Relaxed structures: Im-3m Na(110) on P63/mmc VP(10-10)

6 cells of Na(110) on 4 of VP(10-10), with [1-10] along [0001]; the film is strained by +4.7% and +0.0% in the plane and −0.9% along its normal. The learned potential PET-MAD placed the film on the substrate, for up to three pairs of terminations. DFT then relaxed up to 6 Å on each side of the interface, with the rest of the substrate held and the rest of the film rigid, and the same atoms of each slab alone.

The interface (Na24P40V40), relaxed in r2SCAN+rVV10:
104
Lattice="0 6.1953 0 -12.5491 0 0 0 0 38.4" pbc="T T F"
P -10.984 1.548 7.396
P -7.846 1.548 7.396
P -4.709 1.548 7.396
P -1.572 1.548 7.396
V -9.416 0.105 8.462
V -6.279 0.105 8.462
V -3.142 0.105 8.462
V -0.005 0.105 8.462
V -9.415 2.99 8.463
V -6.278 2.99 8.463
V -3.141 2.99 8.463
V -0.004 2.99 8.463
P -10.982 4.646 9.143
P -7.845 4.646 9.143
P -4.708 4.646 9.143
P -1.571 4.646 9.143
P -9.411 1.548 10.227
P -6.274 1.548 10.227
P -3.137 1.548 10.227
P 0 1.548 10.227
V -10.982 3.119 11.06
V -7.845 3.119 11.06
V -4.707 3.119 11.06
V -1.57 3.119 11.06
V -10.982 6.171 11.059
V -7.845 6.171 11.059
V -4.708 6.171 11.059
V -1.571 6.171 11.059
P -9.412 4.646 11.962
P -6.275 4.646 11.962
P -3.138 4.646 11.962
P -0.001 4.646 11.962
P -10.98 1.549 12.855
P -7.843 1.549 12.855
P -4.706 1.549 12.855
P -1.569 1.549 12.855
V -9.412 0 13.761
V -6.274 0 13.761
V -3.137 0 13.761
V 0 0 13.761
V -9.412 3.098 13.761
V -6.274 3.098 13.761
V -3.137 3.098 13.761
V 0 3.098 13.761
P -10.98 4.646 14.666
P -7.843 4.646 14.666
P -4.706 4.646 14.666
P -1.569 4.646 14.666
P -12.531 1.548 15.572
P -9.419 1.548 15.576
P -6.291 1.549 15.563
P -3.129 1.548 15.558
V -4.711 0.019 16.445
V -4.711 3.077 16.445
V -10.975 0.015 16.501
V -7.855 0.016 16.483
V -1.553 0.018 16.461
V -10.975 3.081 16.501
V -7.855 3.08 16.483
V -1.553 3.079 16.461
P -6.277 4.645 17.318
P -3.134 4.646 17.288
P -12.545 4.646 17.358
P -9.413 4.646 17.377
P -4.704 1.549 18.318
P -1.575 1.548 18.343
P -10.986 1.548 18.417
P -7.828 1.548 18.38
V -6.236 3.164 19.049
V -3.152 3.157 19.005
V -6.234 6.127 19.046
V -3.151 6.135 19.006
V -9.387 3.166 19.131
V -0.046 3.165 19.107
V -9.389 6.124 19.131
V -0.046 6.126 19.108
P -4.661 4.648 20.059
P -1.648 4.645 20.116
P -11.004 4.645 20.203
P -7.765 4.646 20.183
Na -11.076 1.544 21.52
Na -7.545 1.517 21.508
Na -2.22 1.554 21.581
Na -5.737 4.581 22.547
Na -0.296 4.642 22.532
Na -9.323 4.619 22.555
Na -5.088 1.445 24.932
Na -9.201 1.444 24.979
Na -0.728 1.45 25.042
Na -2.933 4.534 25.12
Na -11.261 4.52 25.519
Na -7.195 4.526 25.522
Na -11.303 1.425 28.268
Na -7.12 1.425 28.268
Na -2.937 1.425 28.268
Na -9.211 4.523 28.268
Na -5.028 4.523 28.268
Na -0.845 4.523 28.268
Na -9.211 1.429 31.196
Na -5.028 1.429 31.196
Na -0.845 1.429 31.196
Na -11.303 4.527 31.196
Na -7.12 4.527 31.196
Na -2.937 4.527 31.196

The strained slab of Im-3m Na(110) alone (Na24), relaxed in r2SCAN+rVV10:
24
Lattice="0 6.1953 0 -12.5491 0 0 0 0 22.4" pbc="T T F"
Na -11.299 1.402 6.843
Na -7.121 1.411 6.823
Na -2.932 1.413 6.818
Na -9.21 4.504 6.834
Na -5.032 4.507 6.829
Na -0.842 4.509 6.827
Na -9.212 1.393 9.712
Na -5.032 1.389 9.71
Na -0.851 1.39 9.717
Na -11.304 4.487 9.715
Na -7.118 4.49 9.717
Na -2.936 4.482 9.718
Na -11.3 1.416 12.655
Na -7.117 1.416 12.655
Na -2.934 1.416 12.655
Na -9.209 4.514 12.655
Na -5.026 4.514 12.655
Na -0.842 4.514 12.655
Na -9.208 1.42 15.582
Na -5.025 1.42 15.582
Na -0.842 1.42 15.582
Na -11.3 4.518 15.582
Na -7.117 4.518 15.582
Na -2.934 4.518 15.582
